Relaxed structures from a DFT study of atomic F adsorbed on Al/Co-terminated CoAl(110)

They can include metastable forms and reference structures, such as a clean host or a free molecule. Learned potentials proposed many of the starting structures, and made any amorphous part.

A slab (Al32Co32F), relaxed in rev-vdW-DF2 with the first 32 atoms held:
65
Lattice="9.8332 0 0 -3.2777 9.2708 0 0 0 20" pbc="T T F"
Al 0 0 6
Co 2.458 0 6
Al 4.917 0 6
Co 7.375 0 6
Co -0.819 2.318 6
Al 1.639 2.318 6
Co 4.097 2.318 6
Al 6.555 2.318 6
Al -1.639 4.635 6
Co 0.819 4.635 6
Al 3.278 4.635 6
Co 5.736 4.635 6
Co -2.458 6.953 6
Al 0 6.953 6
Co 2.458 6.953 6
Al 4.917 6.953 6
Co 0.819 1.159 8.007
Al 3.278 1.159 8.007
Co 5.736 1.159 8.007
Al 8.194 1.159 8.007
Al 0 3.477 8.007
Co 2.458 3.477 8.007
Al 4.917 3.477 8.007
Co 7.375 3.477 8.007
Co -0.819 5.794 8.007
Al 1.639 5.794 8.007
Co 4.097 5.794 8.007
Al 6.555 5.794 8.007
Al -1.639 8.112 8.007
Co 0.819 8.112 8.007
Al 3.278 8.112 8.007
Co 5.736 8.112 8.007
Al 4.919 0.005 10.015
Co 7.372 0.002 10.003
Al 9.831 0.001 10.02
Co -0.818 2.317 10.003
Al 1.637 2.32 10.02
Co 4.096 2.322 9.996
Al 6.559 2.323 10.01
Co 0.816 4.638 10.003
Al 3.275 4.635 10.003
Co 5.739 4.633 9.99
Al 8.191 4.631 10.011
Al -0.004 6.949 10.015
Co 2.452 6.958 10.044
Al 4.916 6.956 10.003
Co 7.37 6.953 9.996
Co -0.812 9.265 10.013
Co 0.805 1.169 11.942
Co 5.741 1.178 11.92
Co 2.452 3.503 11.94
Co 7.375 3.477 11.942
Co -0.835 5.783 11.92
Co 4.128 5.772 11.897
Co 5.709 8.109 11.94
Co 0.716 8.185 11.925
Al 3.257 1.207 12.136
Al 4.92 3.479 12.146
Al 6.554 5.79 12.146
Al -1.691 8.115 12.136
Al 8.189 1.162 12.155
Al -0.005 3.48 12.154
Al 1.642 5.797 12.163
Al 3.276 8.108 12.164
F 1.964 7.308 13.431

A slab (Al32Co32F), relaxed in rev-vdW-DF2 with the first 32 atoms held:
65
Lattice="9.8332 0 0 -3.2777 9.2708 0 0 0 20" pbc="T T F"
Al 0 0 6
Co 2.458 0 6
Al 4.917 0 6
Co 7.375 0 6
Co -0.819 2.318 6
Al 1.639 2.318 6
Co 4.097 2.318 6
Al 6.555 2.318 6
Al -1.639 4.635 6
Co 0.819 4.635 6
Al 3.278 4.635 6
Co 5.736 4.635 6
Co -2.458 6.953 6
Al 0 6.953 6
Co 2.458 6.953 6
Al 4.917 6.953 6
Co 0.819 1.159 8.007
Al 3.278 1.159 8.007
Co 5.736 1.159 8.007
Al 8.194 1.159 8.007
Al 0 3.477 8.007
Co 2.458 3.477 8.007
Al 4.917 3.477 8.007
Co 7.375 3.477 8.007
Co -0.819 5.794 8.007
Al 1.639 5.794 8.007
Co 4.097 5.794 8.007
Al 6.555 5.794 8.007
Al -1.639 8.112 8.007
Co 0.819 8.112 8.007
Al 3.278 8.112 8.007
Co 5.736 8.112 8.007
Co 7.375 0.003 9.999
Al 1.646 2.312 10.02
Co 4.103 2.313 9.993
Al 6.558 2.316 10.037
Co 9.009 2.316 10.002
Al -1.638 4.635 9.997
Co 0.82 4.64 10.002
Al 3.281 4.632 9.995
Co 5.751 4.644 10.028
Co 7.371 6.936 10.028
Al 0.003 6.95 10.037
Co 2.456 6.952 9.999
Al 4.907 6.96 10.02
Al -3.273 9.269 9.995
Co -0.812 9.266 9.993
Al 1.643 9.268 10.006
Co 0.82 1.113 11.933
Co 5.719 1.12 11.947
Co 2.502 3.492 11.933
Co 7.479 3.469 11.943
Co -0.778 5.698 11.944
Co 4.062 5.752 11.926
Co 0.85 8.141 11.946
Co 5.764 8.159 11.926
Al 3.266 1.167 12.138
Al 0.099 3.406 12.105
Al 4.941 3.447 12.104
Al 1.633 5.803 12.15
Al -1.603 8.099 12.104
Al 3.311 8.088 12.143
Al 8.184 1.162 12.15
Al 6.431 5.883 12.182
F 7.45 5.164 13.468

A slab (Al32Co32F), relaxed in rev-vdW-DF2 with the first 32 atoms held:
65
Lattice="9.8332 0 0 -3.2777 9.2708 0 0 0 20" pbc="T T F"
Al 0 0 6
Co 2.458 0 6
Al 4.917 0 6
Co 7.375 0 6
Co -0.819 2.318 6
Al 1.639 2.318 6
Co 4.097 2.318 6
Al 6.555 2.318 6
Al -1.639 4.635 6
Co 0.819 4.635 6
Al 3.278 4.635 6
Co 5.736 4.635 6
Co -2.458 6.953 6
Al 0 6.953 6
Co 2.458 6.953 6
Al 4.917 6.953 6
Co 0.819 1.159 8.007
Al 3.278 1.159 8.007
Co 5.736 1.159 8.007
Al 8.194 1.159 8.007
Al 0 3.477 8.007
Co 2.458 3.477 8.007
Al 4.917 3.477 8.007
Co 7.375 3.477 8.007
Co -0.819 5.794 8.007
Al 1.639 5.794 8.007
Co 4.097 5.794 8.007
Al 6.555 5.794 8.007
Al -1.639 8.112 8.007
Co 0.819 8.112 8.007
Al 3.278 8.112 8.007
Co 5.736 8.112 8.007
Co 2.458 0.003 9.992
Al 4.911 0 10.007
Al 9.828 0.001 9.997
Co -0.819 2.333 10.037
Al 1.642 2.318 10.018
Co 4.096 2.319 10
Al 6.555 2.32 10.037
Al -1.639 4.638 10.014
Co 0.806 4.631 10.023
Al 3.274 4.637 10.009
Co 5.744 4.624 10.011
Co -2.461 6.96 9.992
Al 0.006 6.967 10.007
Co 2.457 6.953 9.997
Al 4.913 6.952 10.017
Co 4.087 9.268 9.989
Co 0.8 1.135 11.913
Co 5.708 1.128 11.938
Co 2.465 3.499 11.939
Co 4.077 5.787 11.935
Co -0.839 5.857 11.893
Co 0.823 8.133 11.942
Co 5.733 8.135 11.932
Co 7.334 3.571 11.967
Al 8.165 1.138 12.081
Al 3.251 1.171 12.143
Al 4.909 3.47 12.142
Al 1.627 5.812 12.137
Al 6.513 5.852 12.113
Al -1.638 8.132 12.146
Al 3.277 8.098 12.144
Al 0.065 3.438 12.226
F -1.121 3.483 13.57

A slab (Al32Co32F), relaxed in rev-vdW-DF2 with the first 32 atoms held:
65
Lattice="9.8332 0 0 -3.2777 9.2708 0 0 0 20" pbc="T T F"
Al 0 0 6
Co 2.458 0 6
Al 4.917 0 6
Co 7.375 0 6
Co -0.819 2.318 6
Al 1.639 2.318 6
Co 4.097 2.318 6
Al 6.555 2.318 6
Al -1.639 4.635 6
Co 0.819 4.635 6
Al 3.278 4.635 6
Co 5.736 4.635 6
Co -2.458 6.953 6
Al 0 6.953 6
Co 2.458 6.953 6
Al 4.917 6.953 6
Co 0.819 1.159 8.007
Al 3.278 1.159 8.007
Co 5.736 1.159 8.007
Al 8.194 1.159 8.007
Al 0 3.477 8.007
Co 2.458 3.477 8.007
Al 4.917 3.477 8.007
Co 7.375 3.477 8.007
Co -0.819 5.794 8.007
Al 1.639 5.794 8.007
Co 4.097 5.794 8.007
Al 6.555 5.794 8.007
Al -1.639 8.112 8.007
Co 0.819 8.112 8.007
Al 3.278 8.112 8.007
Co 5.736 8.112 8.007
Al 0.003 0.001 10.018
Co 2.459 0 9.997
Al 1.641 2.317 10.008
Co 4.109 2.323 10.023
Al 6.554 2.316 10.013
Co 9.005 2.33 10.011
Al -1.639 4.634 10.037
Co 0.819 4.635 10
Al 3.273 4.636 10.018
Co 5.734 4.621 10.036
Co -2.449 6.957 9.989
Al 0.005 6.953 10.008
Co 2.458 6.951 9.993
Al 4.921 6.953 9.997
Al 1.632 9.258 10.008
Co 4.098 9.265 9.992
Co 5.757 1.099 11.896
Co 0.84 1.168 11.936
Co 2.448 3.453 11.939
Co -0.793 5.826 11.939
Co 4.117 5.82 11.913
Co 0.814 8.09 11.943
Co 5.737 8.089 11.933
Co 7.413 3.382 11.966
Al 3.289 1.14 12.136
Al 8.238 1.101 12.113
Al 0.004 3.484 12.142
Al 1.666 5.782 12.144
Al 6.584 5.815 12.08
Al -1.641 8.127 12.144
Al 3.275 8.094 12.147
Al 4.847 3.518 12.223
F 6.033 3.452 13.566

A slab (Al32Co32F), relaxed in rev-vdW-DF2 with the first 32 atoms held:
65
Lattice="9.8332 0 0 -3.2777 9.2708 0 0 0 20" pbc="T T F"
Al 0 0 6
Co 2.458 0 6
Al 4.917 0 6
Co 7.375 0 6
Co -0.819 2.318 6
Al 1.639 2.318 6
Co 4.097 2.318 6
Al 6.555 2.318 6
Al -1.639 4.635 6
Co 0.819 4.635 6
Al 3.278 4.635 6
Co 5.736 4.635 6
Co -2.458 6.953 6
Al 0 6.953 6
Co 2.458 6.953 6
Al 4.917 6.953 6
Co 0.819 1.159 8.007
Al 3.278 1.159 8.007
Co 5.736 1.159 8.007
Al 8.194 1.159 8.007
Al 0 3.477 8.007
Co 2.458 3.477 8.007
Al 4.917 3.477 8.007
Co 7.375 3.477 8.007
Co -0.819 5.794 8.007
Al 1.639 5.794 8.007
Co 4.097 5.794 8.007
Al 6.555 5.794 8.007
Al -1.639 8.112 8.007
Co 0.819 8.112 8.007
Al 3.278 8.112 8.007
Co 5.736 8.112 8.007
Co 2.458 -0.001 10
Al 4.913 0 10.018
Co -0.81 2.321 9.989
Al 1.644 2.317 10.008
Co 4.097 2.316 9.993
Al 6.56 2.318 9.997
Al -1.635 4.637 10.018
Co 0.82 4.635 9.997
Al 3.272 4.622 10.008
Co 5.737 4.63 9.992
Al 0.003 6.952 10.009
Co 2.471 6.958 10.024
Al 4.916 6.951 10.014
Co 7.366 6.965 10.011
Al -3.277 9.269 10.037
Co 4.096 9.256 10.036
Co 0.847 1.19 11.94
Co 5.756 1.184 11.913
Co 2.453 3.454 11.943
Co 7.377 3.454 11.933
Co 4.118 5.734 11.896
Co -0.799 5.802 11.936
Co 0.81 8.089 11.939
Co 5.775 8.018 11.966
Al 3.304 1.147 12.144
Al 8.223 1.181 12.08
Al -0.001 3.491 12.144
Al 4.915 3.458 12.147
Al 6.599 5.737 12.113
Al 1.65 5.776 12.136
Al -1.633 8.119 12.142
Al 3.21 8.152 12.224
F 4.399 8.096 13.566
